Relaxed structures from a DFT study of interstitial N at the 90° Shockley partial in Si (Fd-3m)

They can include metastable forms and reference structures, such as a clean host or a free molecule. Learned potentials proposed many of the starting structures, and made any amorphous part.

The defect in the dipole's cell (NSi576, charge -1), relaxed in r2SCAN:
577
Lattice="18.8602 -18.9094 0.0129 21.0645 18.9094 -0.0214 0 0 15.3992" pbc="T T T"
Si 19.656 -16.151 0.022
Si 21.84 -15.345 0.021
Si 15.066 -13.021 0.011
Si 21.743 -12.987 0.014
Si 17.285 -12.212 0.012
Si 23.926 -12.153 0.013
Si 10.54 -9.905 0.006
Si 17.258 -9.849 0.011
Si 23.905 -9.81 0.008
Si 19.484 -9.057 0.01
Si 19.519 -6.697 0.011
Si 8.26 -5.89 0.009
Si 15.065 -5.912 0.004
Si 21.746 -5.902 0.008
Si 28.353 -5.898 0.018
Si 34.843 -3.665 0.005
Si 15.167 -3.543 0.003
Si 21.855 -3.544 0.009
Si 28.41 -3.546 0.015
Si 3.688 -2.755 0.02
Si 17.44 -2.765 0.005
Si 24.087 -2.747 0
Si 17.736 -0.414 0.013
Si 1.097 0.395 0.034
Si 19.973 0.392 -0.004
Si 20.241 2.744 0.006
Si 26.908 2.729 0.012
Si 7.343 2.792 0.002
Si 13.738 2.893 0.017
Si 22.484 3.544 0.008
Si 36.291 3.533 0.025
Si 15.946 3.604 0.007
Si 16.009 5.94 0.01
Si 22.603 5.903 0.004
Si 29.314 5.86 0.04
Si 31.58 6.592 -0.01
Si 18.22 6.706 0.003
Si 24.844 6.686 0.007
Si 11.642 9.072 -0.01
Si 18.246 9.051 0.006
Si 24.883 9.051 0.003
Si 13.848 9.833 0.025
Si 20.454 9.845 -0.001
Si 27.117 9.838 0.015
Si 20.426 12.2 -0.002
Si 27.099 12.21 0.001
Si 16.035 12.918 -0.002
Si 22.634 12.995 -0.005
Si 22.546 15.353 -0.006
Si 18.134 16.116 -0.004
Si 30.631 -2.797 0.134
Si 3.36 -0.396 0.082
Si 7.636 0.428 0.071
Si 34.121 2.661 0.056
Si 29.159 3.49 0.061
Si 13.829 12.166 0.055
Si 13.348 0.61 0.264
Si 31.201 -0.547 0.639
Si 11.135 0.616 1.256
Si 33.375 -0.621 1.678
Si 11.722 -3.437 1.804
Si 10.576 2.868 1.758
Si 18.423 -12.991 1.937
Si 25.027 -12.953 1.923
Si 13.89 -12.274 1.934
Si 20.63 -12.196 1.936
Si 13.888 -9.881 1.926
Si 20.599 -9.841 1.932
Si 27.189 -9.809 1.906
Si 9.425 -9.064 1.935
Si 16.127 -9.074 1.937
Si 29.405 -9.081 1.924
Si 22.807 -9.037 1.934
Si 29.402 -6.759 1.928
Si 9.435 -6.655 1.926
Si 16.165 -6.697 1.94
Si 22.839 -6.687 1.931
Si 18.412 -5.914 1.937
Si 25.055 -5.899 1.924
Si 11.687 -5.84 1.866
Si 4.839 -3.531 1.95
Si 18.518 -3.55 1.941
Si 25.15 -3.547 1.923
Si 33.762 -2.91 1.933
Si 20.769 -2.755 1.931
Si 27.369 -2.771 1.948
Si 14.058 -2.711 1.907
Si 21.038 -0.403 1.918
Si 27.618 -0.414 1.882
Si 23.303 0.391 1.871
Si 37.747 0.394 1.933
Si 23.563 2.744 1.939
Si 4.085 2.764 1.936
Si 16.955 2.751 1.937
Si 32.725 3.362 1.905
Si 19.179 3.541 1.935
Si 25.828 3.508 1.947
Si 6.233 3.613 1.906
Si 12.707 3.732 1.921
Si 32.713 5.776 1.911
Si 19.288 5.896 1.93
Si 25.959 5.882 1.93
Si 12.729 6.04 1.93
Si 14.943 6.742 1.935
Si 21.51 6.696 1.929
Si 8.343 6.777 1.862
Si 28.246 9.045 1.946
Si 14.95 9.07 1.946
Si 21.551 9.056 1.928
Si 17.153 9.838 1.933
Si 23.774 9.85 1.927
Si 17.126 12.177 1.936
Si 23.756 12.213 1.924
Si 19.316 12.981 1.926
Si 25.979 13.014 1.927
Si 19.229 15.33 1.923
Si 21.412 16.14 1.921
Si 21.11 18.498 1.938
Si 16.365 -16.156 1.963
Si 18.553 -15.346 1.956
Si 31.593 -5.99 2.014
Si 7.065 -2.708 1.956
Si 14.528 -0.38 2.009
Si 4.491 0.417 2.002
Si 16.744 0.395 1.961
Si 30.342 2.66 1.972
Si 28.218 6.658 1.969
Si 31.575 -3.662 2.076
Si 6.802 -0.34 2.107
Si 29.822 0.349 2.298
Si 11.235 -0.347 3.461
Si 34.271 0.33 3.688
Si 9.471 3.689 3.694
Si 26.092 -9.058 3.839
Si 12.773 -9.046 3.844
Si 26.098 -6.73 3.85
Si 12.792 -6.645 3.823
Si 24.083 -2.754 3.847
Si 10.664 -2.656 3.752
Si 24.298 -0.399 3.825
Si 36.583 -0.422 3.792
Si 26.518 0.377 3.777
Si 33.975 2.695 3.82
Si 13.676 2.78 3.826
Si 36.207 3.521 3.833
Si 9.449 6.015 3.764
Si 31.602 6.617 3.847
Si 24.856 6.694 3.849
Si 24.901 9.069 3.848
Si 20.417 12.191 3.85
Si 27.143 12.263 3.85
Si 22.622 12.988 3.846
Si 22.53 15.343 3.844
Si 18.117 16.141 3.84
Si 19.667 -16.145 3.879
Si 21.848 -15.338 3.876
Si 15.061 -13.022 3.856
Si 21.737 -12.988 3.862
Si 17.286 -12.22 3.861
Si 23.928 -12.187 3.857
Si 10.543 -9.887 3.858
Si 17.261 -9.855 3.858
Si 23.893 -9.844 3.855
Si 19.487 -9.063 3.858
Si 19.523 -6.703 3.857
Si 28.313 -6.023 3.853
Si 15.053 -5.88 3.863
Si 21.748 -5.903 3.855
Si 8.326 -5.812 3.861
Si 28.337 -3.714 3.861
Si 34.826 -3.617 3.885
Si 15.128 -3.502 3.87
Si 21.855 -3.548 3.852
Si 8.317 -3.396 3.852
Si 3.663 -2.76 3.864
Si 17.421 -2.75 3.868
Si 3.351 -0.401 3.874
Si 17.717 -0.399 3.925
Si 1.125 0.407 3.855
Si 13.43 0.421 3.901
Si 19.987 0.391 3.877
Si 20.244 2.744 3.864
Si 26.967 2.708 3.868
Si 7.301 2.896 3.857
Si 22.484 3.542 3.861
Si 15.889 3.551 3.855
Si 29.342 5.823 3.904
Si 15.984 5.904 3.858
Si 22.612 5.906 3.852
Si 18.199 6.682 3.852
Si 11.64 6.782 3.851
Si 18.235 9.031 3.852
Si 11.636 9.103 3.858
Si 13.853 9.829 3.876
Si 20.441 9.836 3.851
Si 27.14 9.876 3.859
Si 13.838 12.154 3.906
Si 16.023 12.951 3.864
Si 30.473 -2.852 4.021
Si 29.317 3.423 3.951
Si 7.712 0.605 4.122
Si 29.916 -0.598 4.523
Si 9.914 0.607 5.124
Si 27.701 -0.597 5.529
Si 10.445 2.854 5.627
Si 11.712 -3.444 5.738
Si 33.421 -0.43 5.721
Si 37.709 0.391 5.709
Si 8.357 6.758 5.715
Si 21.116 18.51 5.746
Si 16.297 -16.161 5.787
Si 18.509 -15.36 5.793
Si 18.413 -13.001 5.79
Si 25.025 -12.938 5.797
Si 13.935 -12.219 5.783
Si 20.622 -12.207 5.789
Si 20.589 -9.852 5.787
Si 13.912 -9.842 5.77
Si 27.195 -9.818 5.761
Si 9.428 -9.059 5.787
Si 16.148 -9.056 5.781
Si 22.797 -9.055 5.78
Si 29.4 -9.052 5.794
Si 9.435 -6.656 5.784
Si 16.181 -6.688 5.778
Si 22.821 -6.708 5.783
Si 29.398 -6.729 5.803
Si 31.603 -5.986 5.844
Si 18.426 -5.91 5.781
Si 25.032 -5.933 5.777
Si 11.682 -5.843 5.763
Si 18.536 -3.551 5.78
Si 25.098 -3.597 5.78
Si 4.825 -3.541 5.779
Si 27.309 -2.881 5.771
Si 20.787 -2.753 5.781
Si 33.711 -2.794 5.786
Si 7.038 -2.712 5.77
Si 14.018 -2.703 5.819
Si 21.066 -0.403 5.792
Si 4.337 0.411 5.823
Si 16.582 0.401 5.848
Si 23.306 0.403 5.776
Si 16.932 2.745 5.785
Si 4.097 2.776 5.784
Si 23.587 2.755 5.78
Si 19.16 3.535 5.778
Si 25.864 3.531 5.778
Si 32.853 3.496 5.787
Si 6.248 3.636 5.802
Si 12.655 3.587 5.754
Si 12.698 5.934 5.762
Si 19.281 5.892 5.776
Si 25.961 5.898 5.776
Si 32.777 5.869 5.773
Si 14.909 6.698 5.782
Si 21.505 6.691 5.772
Si 28.22 6.666 5.801
Si 14.932 9.038 5.795
Si 21.548 9.05 5.772
Si 28.25 9.053 5.782
Si 17.142 9.812 5.775
Si 23.77 9.844 5.769
Si 17.124 12.152 5.772
Si 23.751 12.206 5.767
Si 19.308 12.985 5.77
Si 25.969 13.01 5.766
Si 19.224 15.342 5.766
Si 21.411 16.147 5.767
Si 31.579 -3.661 5.901
Si 6.541 -0.375 5.883
Si 14.262 -0.34 5.948
Si 30.62 2.683 5.88
Si 31.232 0.376 6.188
Si 9.821 -0.376 7.309
Si 10.415 -2.687 7.596
Si 24.459 -0.404 7.647
Si 26.783 0.343 7.553
Si 34.525 0.364 7.611
Si 9.468 3.681 7.588
Si 9.441 6.004 7.642
Si 19.658 -16.149 7.711
Si 21.842 -15.344 7.715
Si 15.068 -13.007 7.716
Si 21.741 -12.987 7.714
Si 17.29 -12.209 7.717
Si 23.925 -12.154 7.713
Si 10.546 -9.877 7.717
Si 17.261 -9.843 7.713
Si 23.902 -9.812 7.709
Si 12.782 -9.065 7.699
Si 19.487 -9.054 7.712
Si 26.109 -9.027 7.687
Si 12.814 -6.679 7.675
Si 19.522 -6.693 7.712
Si 26.133 -6.686 7.703
Si 8.263 -5.89 7.71
Si 15.07 -5.905 7.706
Si 21.751 -5.9 7.71
Si 28.345 -5.914 7.725
Si 28.393 -3.567 7.738
Si 34.818 -3.641 7.682
Si 8.193 -3.516 7.699
Si 15.169 -3.538 7.705
Si 21.86 -3.54 7.711
Si 3.689 -2.752 7.718
Si 17.443 -2.762 7.705
Si 24.097 -2.747 7.706
Si 17.737 -0.412 7.714
Si 36.737 -0.416 7.665
Si 1.103 0.398 7.726
Si 19.976 0.392 7.697
Si 20.234 2.744 7.699
Si 27.007 2.706 7.671
Si 34.004 2.697 7.726
Si 7.347 2.793 7.702
Si 13.735 2.893 7.718
Si 29.325 3.44 7.747
Si 22.475 3.546 7.691
Si 36.222 3.536 7.708
Si 15.94 3.605 7.708
Si 29.347 5.839 7.716
Si 16.006 5.941 7.708
Si 22.6 5.904 7.697
Si 31.604 6.63 7.701
Si 11.643 6.749 7.683
Si 18.217 6.705 7.702
Si 24.842 6.691 7.694
Si 18.246 9.049 7.701
Si 11.641 9.072 7.692
Si 24.883 9.056 7.695
Si 13.848 9.829 7.722
Si 20.451 9.848 7.697
Si 27.114 9.854 7.695
Si 20.426 12.202 7.693
Si 27.098 12.221 7.69
Si 16.026 12.935 7.686
Si 22.633 12.998 7.693
Si 22.547 15.355 7.69
Si 18.113 16.129 7.689
Si 3.364 -0.394 7.779
Si 7.64 0.429 7.771
Si 13.829 12.161 7.754
Si 30.608 -2.836 7.87
Si 13.347 0.609 7.964
Si 31.139 -0.587 8.394
Si 11.135 0.616 8.957
Si 33.358 -0.625 9.37
Si 11.723 -3.435 9.507
Si 10.576 2.868 9.461
Si 16.36 -16.157 9.625
Si 18.549 -15.346 9.635
Si 18.423 -12.992 9.64
Si 25.027 -12.953 9.623
Si 13.891 -12.272 9.641
Si 20.63 -12.196 9.638
Si 13.889 -9.879 9.632
Si 20.599 -9.84 9.635
Si 27.188 -9.809 9.608
Si 9.427 -9.059 9.646
Si 16.128 -9.073 9.641
Si 29.404 -9.08 9.628
Si 22.808 -9.036 9.636
Si 29.403 -6.759 9.638
Si 9.437 -6.652 9.632
Si 16.166 -6.696 9.642
Si 22.841 -6.685 9.635
Si 18.413 -5.913 9.639
Si 25.056 -5.896 9.629
Si 11.688 -5.837 9.571
Si 4.84 -3.531 9.647
Si 18.52 -3.548 9.641
Si 25.154 -3.544 9.635
Si 33.758 -2.916 9.626
Si 20.772 -2.754 9.633
Si 14.058 -2.71 9.61
Si 21.049 -0.403 9.617
Si 27.624 -0.407 9.605
Si 23.321 0.391 9.572
Si 37.743 0.394 9.605
Si 23.571 2.746 9.6
Si 4.085 2.763 9.632
Si 16.955 2.752 9.636
Si 19.179 3.542 9.631
Si 25.837 3.514 9.582
Si 6.233 3.613 9.605
Si 12.707 3.732 9.623
Si 32.714 5.782 9.627
Si 19.288 5.897 9.627
Si 25.959 5.889 9.605
Si 12.729 6.04 9.631
Si 14.944 6.741 9.634
Si 21.51 6.696 9.624
Si 28.209 6.688 9.62
Si 8.343 6.777 9.563
Si 14.95 9.069 9.644
Si 21.551 9.056 9.623
Si 28.242 9.065 9.613
Si 17.154 9.837 9.625
Si 23.774 9.85 9.621
Si 17.127 12.176 9.618
Si 23.756 12.213 9.62
Si 19.316 12.982 9.618
Si 25.979 13.013 9.622
Si 19.229 15.331 9.608
Si 21.411 16.14 9.612
Si 21.108 18.499 9.619
Si 31.6 -6.006 9.716
Si 27.373 -2.765 9.67
Si 7.065 -2.708 9.656
Si 14.528 -0.38 9.71
Si 4.492 0.417 9.7
Si 16.744 0.396 9.661
Si 32.725 3.368 9.656
Si 31.579 -3.685 9.8
Si 6.803 -0.34 9.806
Si 30.345 2.68 9.76
Si 29.813 0.374 10.066
Si 11.234 -0.346 11.163
Si 34.319 0.296 11.368
Si 9.468 3.688 11.395
Si 26.098 -9.048 11.54
Si 12.791 -6.653 11.527
Si 10.662 -2.655 11.454
Si 24.314 -0.396 11.533
Si 36.614 -0.436 11.473
Si 1.12 0.404 11.544
Si 26.531 0.398 11.498
Si 26.89 2.748 11.529
Si 34.07 2.657 11.499
Si 13.679 2.781 11.528
Si 22.498 3.541 11.541
Si 36.263 3.513 11.517
Si 22.614 5.905 11.544
Si 9.449 6.013 11.464
Si 24.858 6.692 11.539
Si 18.236 9.033 11.548
Si 24.9 9.066 11.541
Si 20.443 9.835 11.549
Si 27.139 9.869 11.549
Si 20.418 12.189 11.545
Si 27.143 12.258 11.544
Si 22.624 12.985 11.544
Si 22.529 15.34 11.539
Si 18.135 16.128 11.533
Si 19.664 -16.147 11.566
Si 21.845 -15.338 11.569
Si 15.058 -13.037 11.56
Si 21.74 -12.987 11.562
Si 17.28 -12.224 11.565
Si 23.931 -12.184 11.557
Si 10.542 -9.906 11.571
Si 17.258 -9.861 11.561
Si 23.899 -9.838 11.556
Si 12.766 -9.058 11.551
Si 19.484 -9.065 11.56
Si 19.522 -6.705 11.558
Si 26.111 -6.716 11.553
Si 28.324 -5.989 11.558
Si 15.05 -5.885 11.565
Si 21.747 -5.903 11.558
Si 8.324 -5.811 11.563
Si 28.378 -3.673 11.581
Si 34.85 -3.644 11.562
Si 15.128 -3.505 11.571
Si 21.855 -3.548 11.554
Si 8.315 -3.395 11.554
Si 3.663 -2.764 11.563
Si 17.42 -2.751 11.567
Si 24.081 -2.749 11.554
Si 3.348 -0.404 11.569
Si 17.72 -0.4 11.622
Si 13.43 0.422 11.601
Si 19.991 0.391 11.574
Si 20.254 2.745 11.553
Si 7.298 2.895 11.557
Si 15.894 3.552 11.557
Si 29.146 3.56 11.591
Si 15.986 5.905 11.558
Si 29.299 5.911 11.561
Si 31.584 6.592 11.561
Si 18.202 6.684 11.551
Si 11.64 6.78 11.552
Si 11.637 9.101 11.559
Si 13.856 9.822 11.577
Si 13.844 12.144 11.608
Si 16.034 12.932 11.552
Si 30.515 -2.778 11.721
Si 7.709 0.604 11.823
Si 29.958 -0.486 12.316
Si 9.911 0.608 12.824
Si 27.747 -0.528 13.264
Si 10.444 2.853 13.327
Si 11.711 -3.446 13.438
Si 33.578 -0.539 13.418
Si 37.723 0.38 13.406
Si 8.357 6.758 13.414
Si 21.125 18.507 13.443
Si 16.328 -16.17 13.485
Si 18.527 -15.363 13.492
Si 18.416 -13.004 13.489
Si 25.026 -12.938 13.496
Si 13.86 -12.325 13.482
Si 20.624 -12.207 13.488
Si 13.876 -9.915 13.47
Si 20.591 -9.852 13.486
Si 27.198 -9.817 13.46
Si 9.421 -9.064 13.488
Si 16.118 -9.095 13.481
Si 22.798 -9.053 13.48
Si 29.401 -9.049 13.493
Si 9.432 -6.66 13.484
Si 16.164 -6.717 13.478
Si 22.825 -6.706 13.482
Si 29.404 -6.725 13.499
Si 31.609 -5.983 13.541
Si 18.412 -5.926 13.481
Si 25.035 -5.923 13.476
Si 11.679 -5.845 13.462
Si 18.526 -3.563 13.479
Si 25.111 -3.587 13.48
Si 4.823 -3.549 13.479
Si 33.767 -2.873 13.486
Si 20.777 -2.759 13.48
Si 27.31 -2.828 13.468
Si 7.034 -2.711 13.47
Si 14.017 -2.704 13.518
Si 21.061 -0.408 13.491
Si 4.328 0.409 13.522
Si 16.585 0.402 13.546
Si 23.298 0.4 13.476
Si 29.808 2.41 13.504
Si 16.943 2.746 13.484
Si 4.088 2.774 13.483
Si 23.567 2.753 13.478
Si 32.94 3.221 13.499
Si 19.175 3.535 13.476
Si 25.826 3.541 13.477
Si 6.241 3.635 13.501
Si 12.655 3.586 13.454
Si 32.68 5.672 13.477
Si 12.699 5.932 13.462
Si 19.286 5.894 13.476
Si 25.949 5.904 13.476
Si 14.911 6.698 13.484
Si 21.512 6.687 13.472
Si 28.204 6.685 13.504
Si 14.935 9.038 13.498
Si 21.55 9.047 13.472
Si 28.239 9.06 13.485
Si 17.146 9.809 13.476
Si 23.774 9.837 13.47
Si 17.129 12.148 13.472
Si 23.75 12.201 13.467
Si 19.314 12.977 13.47
Si 25.971 12.998 13.469
Si 19.234 15.332 13.466
Si 21.417 16.143 13.466
Si 31.601 -3.658 13.58
Si 6.535 -0.375 13.582
Si 14.263 -0.34 13.647
N 31.56 2.152 13.568
Si 31.485 0.412 13.843
Si 9.819 -0.376 15.008
Si 10.412 -2.687 15.295
Si 34.592 0.327 15.332
Si 26.755 0.365 15.254
Si 9.465 3.68 15.286
Si 9.441 6.004 15.34
Si 12.772 -9.083 15.392
Si 26.112 -9.021 15.384
Si 12.811 -6.691 15.37
Si 26.14 -6.678 15.398
Si 8.19 -3.516 15.398
Si 24.445 -0.406 15.351
Si 36.788 -0.432 15.381
Si 11.643 6.748 15.381
